Relaxed point defects in NaTbSe4 (P4/nbm)

Each is one defect in a periodic cell, named by the atoms that it adds and removes. Nearby atoms may have rearranged, and its site needn't be the most stable one. Unless it was free, the lattice is the bulk crystal's, which may come from another functional.

Na in place of one Se atom (Na9Se31Tb8, charge -1), loosely relaxed in r2SCAN:
48
Lattice="6.2153 6.2153 -7.5804 6.2153 -6.2153 -7.5804 -6.2153 6.2153 -7.5804" pbc="T T T"
Se 6.903 5.495 -20.656
Tb 4.651 4.487 -19.065
Se 3.853 8.56 -17.277
Se 3.871 2.357 -17.177
Se 6.946 3.76 -17.248
Se 2.433 5.476 -17.242
Se 5.496 6.804 -17.241
Na 1.489 1.445 -15.183
Na 4.716 4.734 -15.203
Na 1.921 8.481 -15.217
Na 7.604 1.556 -15.041
Na 0.674 5.653 -14.845
Se -0.313 8.235 -13.216
Se 6.759 -0.407 -13.073
Se 9.964 0.665 -13.138
Se 3.575 0.957 -13.083
Se -0.657 2.374 -13.139
Se 5.212 2.699 -13.095
Se 3.781 6.899 -13.149
Se 8.602 3.789 -13.036
Se 1.652 4.545 -12.53
Tb 4.749 -1.424 -11.456
Tb 7.64 1.557 -11.438
Tb 1.472 1.67 -11.277
Tb -1.336 4.53 -11.285
Tb 4.493 4.742 -11.284
Tb 1.674 7.594 -11.276
Se 3.865 -3.806 -9.708
Se 2.408 -0.699 -9.673
Se 6.928 -2.432 -9.646
Se 5.498 0.728 -9.594
Se 6.886 3.874 -9.644
Se -3.716 5.447 -9.624
Se -0.644 6.857 -9.574
Se 3.791 2.44 -9.53
Se 0.685 3.797 -9.252
Se 2.43 5.475 -9.256
Na 4.101 -1.922 -7.645
Na 1.661 1.472 -7.487
Na 4.655 4.553 -7.468
Na -1.471 4.864 -7.433
Se 4.265 0.263 -5.645
Se -0.638 2.402 -5.564
Se 0.71 -0.695 -5.507
Se 2.703 3.361 -5.515
Se -3.745 3.86 -5.424
Tb 1.707 1.489 -3.852
Se -0.679 0.687 -2.05

Na in place of one Se atom (Na9Se31Tb8, charge -3), loosely relaxed in r2SCAN:
48
Lattice="6.2153 6.2153 -7.5804 6.2153 -6.2153 -7.5804 -6.2153 6.2153 -7.5804" pbc="T T T"
Tb 4.876 4.773 -18.856
Se 3.893 2.379 -17.215
Se 10.001 2.396 -17.229
Se 2.529 5.586 -17.166
Se 7.066 3.764 -17.128
Se 3.491 8.779 -17.086
Na 1.463 8.505 -15.196
Na 1.676 1.512 -15.11
Na 7.752 1.486 -15.06
Na 4.684 4.942 -15.144
Na 0.962 5.44 -14.626
Se 0.717 -0.674 -13.154
Se 3.059 6.774 -13.23
Se 4.001 0.5 -13.071
Se 5.565 2.348 -13.083
Se 2.261 3.539 -13.099
Se 8.411 3.886 -13.062
Se -0.607 8.472 -13.097
Se 7.159 -0.684 -13.025
Se 10.028 0.922 -13.032
Se -0.603 2.59 -13.036
Tb 4.35 4.694 -11.551
Tb 4.889 -1.674 -11.371
Tb 1.627 1.454 -11.343
Tb 7.76 1.639 -11.253
Tb 1.531 7.766 -11.255
Tb -1.846 4.531 -11.125
Se 6.599 3.992 -9.718
Se 7.078 -2.459 -9.562
Se 2.61 -0.795 -9.641
Se -0.394 0.591 -9.627
Se 3.792 2.371 -9.574
Se 0.64 3.694 -9.605
Se 2.327 5.48 -9.568
Se -4.067 5.656 -9.645
Se -0.717 6.791 -9.621
Se 5.626 0.654 -9.502
Na 1.551 1.57 -7.584
Na 4.622 4.863 -7.582
Na 4.155 -1.945 -7.523
Na -1.427 4.408 -7.465
Se 3.983 0.449 -5.563
Se 0.517 -0.455 -5.531
Se -0.448 2.439 -5.533
Se -3.761 3.767 -5.455
Se 2.737 3.916 -5.461
Tb 1.608 1.638 -3.891
Se -0.719 0.759 -2.123

Na in place of one Se atom (Na9Se31Tb8, charge -2, atomic moments summing to 0.7 μB), loosely relaxed in r2SCAN:
48
Lattice="6.2153 6.2153 -7.5804 6.2153 -6.2153 -7.5804 -6.2153 6.2153 -7.5804" pbc="T T T"
Tb 4.806 4.746 -18.9
Se 3.899 2.378 -17.216
Se 10.008 2.421 -17.215
Se 2.508 5.534 -17.169
Se 6.967 3.802 -17.118
Se 3.62 8.722 -17.109
Na 1.52 8.457 -15.2
Na 1.69 1.506 -15.107
Na 7.745 1.494 -15.074
Na 4.656 4.882 -15.126
Na 0.947 5.411 -14.602
Se 3.041 6.767 -13.229
Se 0.704 -0.661 -13.13
Se 3.987 0.515 -13.07
Se 10.026 0.912 -13.056
Se 5.575 2.34 -13.078
Se -0.598 2.581 -13.053
Se 2.271 3.541 -13.079
Se 8.426 3.88 -13.054
Se -0.597 8.494 -13.098
Se 7.141 -0.693 -13.039
Se 2.428 10 -13.042
Tb 4.392 4.701 -11.557
Tb 4.846 -1.669 -11.386
Tb 1.622 1.481 -11.363
Tb 7.773 1.608 -11.286
Tb 1.545 7.788 -11.252
Tb -1.781 4.562 -11.171
Se 6.669 3.969 -9.703
Se 5.471 6.948 -9.69
Se 7.032 -2.452 -9.554
Se 2.514 -0.767 -9.619
Se -0.53 0.65 -9.607
Se 3.852 2.359 -9.566
Se 0.683 3.75 -9.598
Se 2.391 5.476 -9.564
Se -3.992 5.613 -9.626
Se -0.711 6.792 -9.627
Se 5.584 0.644 -9.513
Na 1.552 1.6 -7.56
Na 4.656 4.857 -7.575
Na 4.129 -1.893 -7.535
Na -1.388 4.445 -7.457
Se 3.99 0.477 -5.558
Se 0.539 -0.466 -5.536
Se -0.464 2.437 -5.506
Se 2.695 3.896 -5.494
Tb 1.595 1.628 -3.875

Tb in place of one Na atom (Na7Se32Tb9, charge +2), relaxed in r2SCAN:
48
Lattice="6.2153 6.2153 -7.5804 6.2153 -6.2153 -7.5804 -6.2153 6.2153 -7.5804" pbc="T T T"
Tb 4.619 4.69 -18.955
Se 6.878 3.805 -17.231
Se 2.432 5.516 -17.156
Se 3.796 8.63 -17.241
Se 3.758 2.312 -17.122
Tb 1.548 1.546 -15.165
Na 7.754 1.54 -15.164
Na 4.706 4.723 -15.165
Na 1.539 7.755 -15.165
Se 0.775 -0.672 -13.212
Se 10.01 0.652 -13.175
Se 3.755 0.777 -13.206
Se -0.667 2.312 -13.209
Se 5.507 2.439 -13.176
Se 2.314 3.764 -13.207
Se 0.654 5.518 -13.174
Se 6.877 -0.716 -13.096
Se 3.798 6.89 -13.087
Se -0.711 8.63 -13.089
Tb 4.617 -1.6 -11.374
Tb 7.759 1.545 -11.382
Tb 4.688 4.615 -11.372
Tb -1.529 4.689 -11.374
Tb 1.543 7.761 -11.365
Tb 1.544 1.546 -11.307
Se 2.37 -0.716 -9.651
Se 5.505 0.674 -9.661
Se 2.426 5.499 -9.654
Se 3.793 -3.777 -9.574
Se -0.71 0.719 -9.649
Se 3.797 2.37 -9.65
Se 0.717 3.806 -9.646
Se 6.872 3.788 -9.572
Se -0.706 6.865 -9.573
Se 6.989 -2.454 -9.539
Se -3.901 5.544 -9.54
Na 4.579 -1.491 -7.584
Na 1.538 1.538 -7.583
Na -1.506 4.577 -7.583
Na 4.582 4.573 -7.584
Se -3.785 3.785 -5.592
Se 2.425 -2.412 -5.515
Se 0.718 -0.718 -5.521
Se 3.797 0.72 -5.518
Se -0.709 2.37 -5.518
Se 2.37 3.806 -5.519
Tb 1.544 1.544 -3.858
Se -0.669 0.779 -1.958

Tb in place of one Na atom (Na7Se32Tb9, charge +1, atomic moments summing to 0.7 μB), loosely relaxed in r2SCAN:
48
Lattice="6.2153 6.2153 -7.5804 6.2153 -6.2153 -7.5804 -6.2153 6.2153 -7.5804" pbc="T T T"
Tb 4.6 4.693 -18.955
Se 9.968 2.436 -17.172
Se 6.865 3.809 -17.233
Se 2.417 5.53 -17.169
Se 3.73 2.322 -17.099
Tb 1.548 1.545 -15.171
Na 7.756 1.539 -15.166
Na 4.701 4.722 -15.165
Na 1.538 7.755 -15.164
Se 0.764 -0.658 -13.222
Se 9.982 0.657 -13.161
Se 3.743 0.767 -13.224
Se -0.651 2.32 -13.229
Se 5.537 2.431 -13.164
Se 2.324 3.746 -13.219
Se 0.66 5.535 -13.158
Se 2.426 9.986 -13.162
Se 6.869 -0.719 -13.092
Se 3.798 6.877 -13.089
Se -0.713 8.643 -13.089
Tb 4.598 -1.606 -11.37
Tb 7.759 1.544 -11.385
Tb 4.704 4.612 -11.374
Tb -1.511 4.694 -11.37
Tb 1.544 7.761 -11.358
Tb 1.544 1.544 -11.339
Se 2.352 -0.699 -9.655
Se -0.707 0.724 -9.658
Se 5.504 0.663 -9.659
Se -2.419 2.425 -9.658
Se 3.793 2.365 -9.657
Se 0.734 3.787 -9.653
Se 2.438 5.496 -9.657
Se 6.886 3.773 -9.588
Se -0.667 6.867 -9.591
Se 6.969 -2.464 -9.532
Se -3.881 5.555 -9.535
Na 4.579 -1.491 -7.586
Na 1.537 1.538 -7.582
Na -1.5 4.579 -7.586
Na 4.589 4.58 -7.584
Se 2.434 -2.41 -5.51
Se 0.726 -0.701 -5.512
Se 3.793 0.726 -5.509
Se -0.707 2.364 -5.509
Se 2.36 3.789 -5.513
Tb 1.543 1.546 -3.825
Se -0.64 0.769 -1.933

Tb in place of one Se atom (Na8Se31Tb9, charge +1), loosely relaxed in r2SCAN:
48
Lattice="6.2153 6.2153 -7.5804 6.2153 -6.2153 -7.5804 -6.2153 6.2153 -7.5804" pbc="T T T"
Se 6.661 5.569 -20.711
Tb 4.577 4.813 -18.904
Se 3.831 2.339 -17.24
Se 6.826 3.867 -17.239
Se 2.504 5.539 -16.986
Na 1.622 1.444 -15.129
Na 4.897 4.437 -15.07
Na 1.98 8.51 -15.149
Na 7.867 1.271 -14.985
Tb 0.901 5.3 -14.517
Se -0.492 3.276 -13.418
Se -0.249 7.669 -13.337
Se 3.844 0.641 -13.118
Se 5.66 2.237 -13.061
Se 2.734 3.898 -13.117
Se 3.679 6.827 -13.092
Se 6.914 -0.86 -13.022
Se 9.951 0.673 -12.958
Se 8.49 3.623 -12.989
Tb 1.503 1.751 -11.558
Tb 4.588 -1.543 -11.352
Tb 7.773 1.418 -11.286
Tb 4.744 4.628 -11.344
Tb -1.675 4.693 -11.341
Tb 1.615 7.849 -11.162
Se 2.234 -0.572 -9.745
Se 0.745 3.878 -9.673
Se -0.637 0.851 -9.647
Se 3.8 2.327 -9.59
Se -2.371 2.498 -9.617
Se -3.91 5.51 -9.553
Se 2.497 5.518 -9.617
Se -0.682 6.855 -9.625
Se 3.817 -3.735 -9.528
Se 6.992 -2.38 -9.482
Se 5.465 0.562 -9.509
Se 6.832 3.795 -9.542
Na 3.723 -1.634 -7.589
Na 1.451 1.679 -7.609
Na -1.448 4.722 -7.538
Na 4.506 4.766 -7.507
Se 3.691 0.543 -5.633
Se 0.78 -0.65 -5.54
Se -0.839 2.411 -5.512
Se 2.394 3.635 -5.467
Se -3.936 3.954 -5.414
Tb 1.505 1.529 -3.741
Se -0.693 0.791 -1.953

Tb in place of one Se atom (Na8Se31Tb9, charge +3), relaxed in r2SCAN:
48
Lattice="6.2153 6.2153 -7.5804 6.2153 -6.2153 -7.5804 -6.2153 6.2153 -7.5804" pbc="T T T"
Se 6.824 5.53 -20.662
Tb 4.7 4.769 -18.89
Se 3.851 2.355 -17.365
Se 6.899 3.787 -17.228
Se 2.395 5.548 -17.052
Na 2.021 8.708 -15.223
Na 1.664 1.437 -15.122
Na 7.674 1.419 -15.091
Na 4.779 4.554 -15.123
Tb 0.604 5.654 -14.722
Se -0.217 8.149 -13.448
Se -0.6 2.539 -13.161
Se 3.67 6.811 -13.168
Se 7.016 -0.814 -13.065
Se 3.815 0.707 -13.095
Se 10.025 0.834 -13.119
Se 5.486 2.424 -13.093
Se 8.518 3.834 -12.98
Se 1.984 4.225 -12.916
Tb 1.552 1.611 -11.352
Tb 7.742 1.563 -11.351
Tb 4.593 4.661 -11.361
Tb 4.653 -1.528 -11.34
Tb -1.538 4.578 -11.27
Tb 1.64 7.725 -11.251
Se 3.839 -3.834 -9.653
Se -2.37 2.37 -9.651
Se 6.871 3.876 -9.663
Se -0.673 6.867 -9.69
Se 2.34 -0.676 -9.648
Se -0.663 0.706 -9.574
Se 5.502 0.705 -9.617
Se -3.803 5.518 -9.647
Se 5.505 6.893 -9.571
Se 6.895 -2.386 -9.458
Se 3.808 2.404 -9.548
Se 0.714 3.805 -9.497
Se 2.433 5.486 -9.486
Na 3.784 -2.025 -7.635
Na 1.534 1.583 -7.53
Na 4.647 4.685 -7.528
Na -1.409 4.755 -7.511
Se 4.286 0.238 -5.877
Se 0.69 -0.6 -5.516
Se -0.832 2.4 -5.55
Se 2.505 3.708 -5.424
Se -3.838 3.919 -5.381
Tb 1.436 1.52 -3.734

Tb in place of one Se atom (Na8Se31Tb9, charge -1), loosely relaxed in r2SCAN:
48
Lattice="6.2153 6.2153 -7.5804 6.2153 -6.2153 -7.5804 -6.2153 6.2153 -7.5804" pbc="T T T"
Se 6.746 5.665 -20.717
Tb 4.675 4.731 -18.999
Se 3.87 2.302 -17.254
Se 6.851 3.934 -17.195
Se 9.936 2.477 -17.09
Se 2.544 5.453 -17.054
Na 1.628 1.374 -15.186
Na 4.85 4.517 -15.179
Na 1.704 8.626 -15.179
Na 7.95 1.302 -14.978
Tb 0.984 5.319 -14.48
Se 2.761 3.431 -13.482
Se -0.489 3.397 -13.232
Se 2.948 6.682 -13.198
Se -0.514 8.354 -13.195
Se 6.77 5.615 -13.145
Se 4.002 0.442 -13.05
Se 10.106 0.668 -12.994
Se 5.733 2.168 -13.038
Se 8.461 3.815 -13.024
Se 7.091 -0.792 -12.936
Tb 1.556 1.701 -11.605
Tb 4.511 4.603 -11.595
Tb 4.764 -1.682 -11.359
Tb 7.902 1.456 -11.333
Tb -1.732 4.71 -11.235
Tb 1.552 7.887 -11.204
Se 2.274 -0.497 -9.708
Se 0.768 3.773 -9.66
Se 6.692 3.881 -9.699
Se -0.687 0.85 -9.631
Se 3.875 2.28 -9.614
Se 2.493 5.464 -9.639
Se -3.997 5.555 -9.608
Se -0.638 6.828 -9.605
Se 5.407 6.988 -9.597
Se 7.025 -2.488 -9.474
Se 5.606 0.561 -9.492
Se -2.433 2.501 -9.534
Na 3.828 -1.598 -7.594
Na 1.421 1.665 -7.541
Na 4.568 4.777 -7.536
Na -1.258 4.533 -7.408
Se 3.848 0.577 -5.585
Se -0.684 2.417 -5.422
Se 2.522 3.683 -5.437
Se -3.863 3.97 -5.424
Tb 1.451 1.551 -3.855

Tb in place of one Se atom (Na8Se31Tb9, charge +2, atomic moments summing to 0.7 μB), relaxed in r2SCAN:
48
Lattice="6.2153 6.2153 -7.5804 6.2153 -6.2153 -7.5804 -6.2153 6.2153 -7.5804" pbc="T T T"
Se 6.806 5.503 -20.623
Tb 4.65 4.852 -18.79
Se 9.929 2.282 -17.297
Se 3.797 2.416 -17.326
Se 6.886 3.754 -17.259
Se 2.534 5.788 -16.978
Na 2.171 8.565 -15.247
Na 1.564 1.343 -15.129
Na 7.65 1.418 -15.104
Na 4.845 4.629 -15.129
Tb 0.599 5.595 -14.932
Se -0.191 8.113 -13.573
Se -0.557 2.54 -13.156
Se 3.709 6.797 -13.166
Se 3.781 0.723 -13.099
Se 10.051 0.844 -13.111
Se 5.473 2.425 -13.1
Se 7.02 -0.773 -13.024
Se 8.533 3.836 -12.991
Se 1.834 4.435 -12.789
Tb -1.463 4.646 -11.353
Tb 4.592 4.646 -11.356
Tb 4.629 -1.582 -11.323
Tb 1.567 1.63 -11.332
Tb 7.8 1.587 -11.308
Tb 1.586 7.597 -11.339
Se 5.486 0.701 -9.698
Se -2.229 2.503 -9.68
Se -3.777 5.514 -9.669
Se -0.734 6.898 -9.678
Se 2.348 -0.719 -9.64
Se -0.562 0.787 -9.556
Se 3.811 2.418 -9.558
Se 6.899 3.871 -9.638
Se 5.405 6.811 -9.573
Se 0.691 3.858 -9.472
Se 6.677 -2.538 -9.409
Se 2.454 5.469 -9.444
Na 3.857 -2.183 -7.656
Na 1.601 1.597 -7.484
Na 4.66 4.62 -7.476
Na -1.418 4.776 -7.51
Se 4.296 0.223 -6.006
Se 0.712 -0.587 -5.49
Se -0.8 2.394 -5.544
Se 2.494 3.74 -5.352
Se -3.862 3.88 -5.401
Tb 1.364 1.567 -3.649

Tb in place of one Se atom (Na8Se31Tb9, charge -2, atomic moments summing to 0.7 μB), loosely relaxed in r2SCAN:
48
Lattice="6.2153 6.2153 -7.5804 6.2153 -6.2153 -7.5804 -6.2153 6.2153 -7.5804" pbc="T T T"
Tb 4.711 4.685 -19.035
Se 3.856 2.263 -17.284
Se 6.912 3.971 -17.181
Se 9.928 2.49 -17.071
Se 2.668 5.346 -17.111
Na 1.673 1.315 -15.203
Na 4.889 4.482 -15.205
Na 1.612 8.63 -15.145
Na 7.951 1.345 -14.951
Tb 1.031 5.213 -14.631
Se 2.807 3.378 -13.563
Se 2.857 6.674 -13.251
Se -0.495 3.424 -13.243
Se 0.575 -0.527 -13.14
Se 6.742 5.567 -13.149
Se -0.589 8.507 -13.131
Se 4.036 0.421 -12.998
Se 10.118 0.652 -12.993
Se 5.756 2.143 -12.992
Se 8.466 3.8 -13.008
Se 7.092 -0.795 -12.934
Tb 1.553 1.765 -11.599
Tb 4.432 4.587 -11.586
Tb 4.841 -1.654 -11.264
Tb 7.889 1.39 -11.249
Tb -1.742 4.736 -11.218
Tb 1.543 7.929 -11.224
Se 3.708 2.425 -9.754
Se 2.317 -0.412 -9.711
Se 0.684 3.841 -9.663
Se 6.623 3.824 -9.716
Se 2.401 5.55 -9.651
Se -0.684 0.862 -9.617
Se -4.048 5.51 -9.619
Se -0.616 6.85 -9.624
Se 7.148 -2.628 -9.536
Se -2.454 2.499 -9.511
Se 5.786 0.418 -9.255
Na 3.826 -1.531 -7.578
Na 1.429 1.723 -7.566
Na 4.511 4.768 -7.57
Na -1.295 4.538 -7.378
Se 3.856 0.627 -5.557
Se 2.508 3.678 -5.455
Se -0.718 2.414 -5.404
Se -3.805 3.997 -5.415
Tb 1.46 1.509 -3.893
Se -0.798 0.798 -2.003

Se in place of one Na atom (Na7Se33Tb8, charge +1), relaxed in r2SCAN:
48
Lattice="6.2153 6.2153 -7.5804 6.2153 -6.2153 -7.5804 -6.2153 6.2153 -7.5804" pbc="T T T"
Se 6.895 5.49 -20.734
Tb 4.691 4.725 -18.978
Se 3.914 2.442 -17.163
Se 6.902 3.835 -17.187
Se 3.756 8.6 -17.187
Se 2.456 5.572 -17.132
Se 1.475 1.543 -16.356
Na 7.753 1.535 -15.151
Na 4.695 4.703 -15.125
Na 1.562 7.753 -15.092
Se 3.807 0.669 -13.165
Se -0.718 2.427 -13.156
Se 2.415 3.811 -13.156
Se 6.92 -0.725 -13.113
Se 10.021 0.72 -13.128
Se 5.505 2.37 -13.136
Se 8.607 3.82 -13.11
Se 0.726 5.521 -13.094
Se 6.877 5.49 -13.101
Se -0.712 8.6 -13.07
Se 2.373 9.998 -13.092
Se 3.817 6.922 -13.05
Tb 1.546 1.547 -11.483
Tb 4.622 -1.53 -11.419
Tb 7.764 1.545 -11.419
Tb -1.525 4.633 -11.415
Tb 4.627 4.569 -11.412
Tb 1.544 7.761 -11.324
Se 2.406 -0.7 -9.632
Se -0.691 0.741 -9.627
Se 5.555 0.72 -9.611
Se 3.785 2.358 -9.639
Se 6.845 3.73 -9.551
Se 0.701 3.793 -9.633
Se 2.418 5.478 -9.612
Se -0.731 6.848 -9.565
Se 3.825 -3.74 -9.533
Se 6.892 -2.228 -9.509
Se -3.835 5.344 -9.505
Se 5.372 6.865 -9.505
Na 1.547 1.544 -7.609
Na 4.645 -1.488 -7.535
Na -1.542 4.601 -7.541
Na 4.595 4.555 -7.538
Se 3.818 0.668 -5.522
Se -0.713 2.423 -5.507
Se 2.435 3.82 -5.521
Tb 1.563 1.546 -3.896

Se in place of one Na atom (Na7Se33Tb8, charge -1), loosely relaxed in r2SCAN:
48
Lattice="6.2153 6.2153 -7.5804 6.2153 -6.2153 -7.5804 -6.2153 6.2153 -7.5804" pbc="T T T"
Se 6.842 5.29 -20.817
Tb 4.575 4.661 -18.878
Se 6.947 3.844 -17.289
Se 3.801 2.396 -17.166
Se 9.957 2.393 -17.222
Se 2.356 5.511 -17.189
Se 3.752 8.602 -17.171
Na 7.795 1.584 -15.167
Na 4.673 4.669 -15.177
Na 1.574 7.763 -15.172
Se 1.254 0.916 -14.391
Se 2.487 3.875 -13.189
Se 6.861 -0.779 -13.111
Se 4.116 0.663 -13.126
Se 10.011 0.696 -13.106
Se 5.643 2.509 -13.124
Se 0.676 5.457 -13.133
Se 3.817 6.882 -13.149
Se -0.69 8.649 -13.143
Se -0.989 2.628 -13.031
Tb 1.515 1.572 -11.661
Tb 7.781 1.584 -11.404
Tb 4.665 4.685 -11.382
Tb 1.57 7.769 -11.431
Tb 4.717 -1.549 -11.31
Tb -1.598 4.729 -11.264
Se 2.363 -0.592 -9.731
Se -0.703 0.743 -9.683
Se 3.79 2.367 -9.686
Se 0.734 3.748 -9.668
Se -3.823 5.557 -9.657
Se 5.464 6.932 -9.691
Se 6.928 -2.465 -9.579
Se 5.576 0.751 -9.602
Se 6.94 3.83 -9.633
Se 2.375 5.512 -9.647
Se -0.627 6.998 -9.598
Na 4.669 -1.527 -7.585
Na 1.561 1.563 -7.634
Na 4.571 4.64 -7.648
Na -1.513 4.69 -7.583
Se 0.658 -0.656 -5.575
Se -0.743 2.433 -5.554
Se -3.652 3.788 -5.578
Se 2.467 3.808 -5.551
Se 2.468 -2.255 -5.541
Se 3.882 0.676 -5.54
Tb 1.55 1.558 -3.781

Se in place of one Na atom (Na7Se33Tb8, charge -3), loosely relaxed in r2SCAN:
48
Lattice="6.2153 6.2153 -7.5804 6.2153 -6.2153 -7.5804 -6.2153 6.2153 -7.5804" pbc="T T T"
Se 6.931 5.226 -20.754
Tb 4.744 4.66 -18.892
Se 3.793 2.419 -17.257
Se 9.969 2.321 -17.229
Se 6.98 3.732 -17.214
Se 2.427 5.583 -17.203
Se 3.795 8.59 -17.152
Na 7.828 1.556 -15.15
Na 4.705 4.705 -15.189
Na 1.564 7.687 -15.134
Se 1.645 1.832 -14.459
Se 2.317 3.865 -13.518
Se 0.35 5.535 -13.189
Se 7.037 -0.604 -13.086
Se 10.11 0.638 -13.069
Se 5.481 2.382 -13.093
Se 6.773 5.513 -13.126
Se 3.545 6.505 -13.059
Se -0.781 8.711 -13.129
Se 2.57 9.854 -13.124
Se 4.039 0.465 -12.993
Se -0.999 2.628 -13.037
Tb 1.56 1.516 -11.715
Tb 1.509 7.636 -11.509
Tb 4.845 -1.673 -11.383
Tb 7.827 1.574 -11.404
Tb 4.609 4.648 -11.333
Tb -1.68 4.73 -11.283
Se 2.365 -0.677 -9.715
Se -0.59 0.788 -9.664
Se 3.719 2.322 -9.705
Se 0.748 3.736 -9.721
Se 6.984 -2.382 -9.603
Se 5.553 0.739 -9.622
Se 6.938 3.771 -9.624
Se 2.358 5.53 -9.611
Se -3.893 5.579 -9.599
Se -0.69 6.955 -9.603
Na 4.538 -1.542 -7.621
Na 1.497 1.623 -7.583
Na 4.726 4.719 -7.6
Na -1.431 4.616 -7.518
Se -0.538 2.573 -5.553
Se 2.402 -2.324 -5.511
Se 3.699 0.738 -5.545
Se 2.582 3.978 -5.536
Tb 1.489 1.635 -3.842
Se -0.689 0.699 -2.072

Se in place of one Tb atom (Na8Se33Tb7, charge -1), loosely relaxed in r2SCAN:
48
Lattice="6.2153 6.2153 -7.5804 6.2153 -6.2153 -7.5804 -6.2153 6.2153 -7.5804" pbc="T T T"
Se 6.797 5.023 -20.948
Tb 4.677 4.63 -18.94
Se 3.725 2.464 -17.229
Se 6.872 3.691 -17.184
Se 2.444 5.626 -17.202
Na 1.604 1.532 -15.16
Na 7.768 1.57 -15.186
Na 4.678 4.587 -15.181
Na 1.525 7.759 -15.159
Se 2.462 4.16 -13.251
Se 0.605 5.667 -13.185
Se 3.968 6.774 -13.167
Se -0.847 8.725 -13.186
Se 2.507 9.835 -13.181
Se 6.919 -0.564 -13.136
Se 10.251 0.694 -13.127
Se 5.322 2.384 -13.114
Se 8.667 3.65 -13.138
Se 6.9 5.353 -13.127
Se 3.574 0.734 -13.04
Se -0.371 2.301 -12.939
Tb 4.653 -1.528 -11.424
Se 1.272 1.382 -11.406
Tb -1.531 4.709 -11.393
Tb 1.55 7.766 -11.388
Tb 7.757 1.56 -11.349
Tb 4.64 4.627 -11.303
Se -0.536 0.755 -9.705
Se 3.959 -3.712 -9.609
Se 6.91 -2.286 -9.63
Se 5.416 0.723 -9.609
Se -2.25 2.423 -9.625
Se 3.742 2.435 -9.592
Se 6.925 3.739 -9.612
Se -3.765 5.427 -9.638
Se 2.454 5.678 -9.588
Se -0.829 6.866 -9.597
Se 2.471 -0.959 -9.522
Se 0.594 4.182 -9.46
Na 1.611 1.607 -7.654
Na 4.576 4.581 -7.661
Na 4.652 -1.458 -7.596
Na -1.59 4.745 -7.531
Se -0.623 2.446 -5.554
Se 3.712 0.638 -5.536
Se 2.426 3.924 -5.545
Tb 1.547 1.548 -3.822
Se -0.628 0.666 -2.043

Se in place of one Tb atom (Na8Se33Tb7, charge -3), relaxed in r2SCAN:
48
Lattice="6.2153 6.2153 -7.5804 6.2153 -6.2153 -7.5804 -6.2153 6.2153 -7.5804" pbc="T T T"
Se 6.876 5.029 -20.807
Tb 4.749 4.714 -18.831
Se 3.787 2.447 -17.212
Se 6.97 3.711 -17.158
Se 2.43 5.523 -17.148
Se 3.779 8.569 -17.114
Na 1.603 1.548 -15.42
Na 4.761 4.725 -15.2
Na 7.772 1.547 -15.117
Na 1.551 7.735 -15.119
Se 2.429 4.238 -13.207
Se 3.869 0.549 -13.139
Se 10.124 0.679 -13.091
Se 5.399 2.4 -13.093
Se -0.838 2.578 -13.141
Se 6.79 5.416 -13.061
Se 0.416 5.601 -13.113
Se 3.68 6.574 -13.146
Se -0.669 8.861 -13.134
Se 6.996 -0.614 -13.034
Se 8.539 3.741 -13.035
Se 1.449 1.62 -12.72
Tb 1.545 7.743 -11.389
Tb 4.75 -1.592 -11.345
Tb 7.766 1.548 -11.307
Tb -1.666 4.686 -11.289
Tb 4.579 4.601 -11.249
Se 3.853 -3.813 -9.612
Se 6.93 -2.401 -9.583
Se 2.462 -0.808 -9.608
Se -0.674 0.717 -9.567
Se 3.766 2.386 -9.571
Se 6.88 3.785 -9.568
Se 0.617 3.912 -9.581
Se -3.856 5.508 -9.591
Se 2.346 5.588 -9.574
Se -0.767 6.906 -9.595
Se 5.526 6.878 -9.629
Se 5.525 0.743 -9.544
Na 1.53 1.564 -7.734
Na 4.476 -1.468 -7.567
Na 4.589 4.586 -7.617
Na -1.37 4.593 -7.519
Se 3.73 0.629 -5.487
Se -0.602 2.499 -5.492
Se -3.572 3.628 -5.548
Se 2.547 3.941 -5.472
Tb 1.532 1.573 -3.894

Se in place of one Tb atom (Na8Se33Tb7, charge -5), loosely relaxed in r2SCAN:
48
Lattice="6.2153 6.2153 -7.5804 6.2153 -6.2153 -7.5804 -6.2153 6.2153 -7.5804" pbc="T T T"
Se 6.882 5.465 -20.782
Tb 4.567 4.631 -19.111
Se 3.657 2.442 -17.296
Se 9.597 2.75 -17.208
Se 6.503 3.839 -17.241
Se 2.65 5.587 -17.249
Se 5.225 6.67 -17.197
Na 7.715 1.587 -15.237
Na 1.665 7.734 -15.23
Na 1.493 1.581 -15.116
Na 4.485 4.512 -15.132
Se 9.992 0.745 -13.264
Se 3.806 0.718 -13.153
Se 5.605 2.325 -13.155
Se -0.66 2.369 -13.226
Se 6.925 5.494 -13.183
Se 0.783 5.6 -13.211
Se -0.749 8.611 -13.2
Se 2.356 9.954 -13.211
Se 6.9 -0.691 -13.139
Se 2.438 3.838 -13.122
Se 3.818 6.907 -13.126
Tb -1.409 4.63 -11.53
Tb 4.572 -1.554 -11.398
Tb 7.897 1.521 -11.37
Tb 4.777 4.652 -11.348
Tb 1.477 7.851 -11.33
Se 1.393 1.407 -10.09
Se -3.592 5.363 -9.752
Se 6.681 -2.441 -9.704
Se -2.192 2.551 -9.679
Se 7.07 3.707 -9.733
Se 2.572 5.689 -9.654
Se 5.63 6.7 -9.68
Se -0.731 6.805 -9.678
Se 2.389 -0.812 -9.64
Se 5.578 0.647 -9.626
Se 0.681 4.166 -9.575
Se 4.146 2.594 -9.478
Na 4.699 -1.704 -7.659
Na 4.918 4.745 -7.669
Na -1.548 4.788 -7.573
Na 1.666 1.6 -7.396
Se 2.45 -2.423 -5.609
Se 3.772 0.669 -5.563
Se -0.713 2.414 -5.564
Se 2.334 3.766 -5.577
Tb 1.425 1.509 -3.671
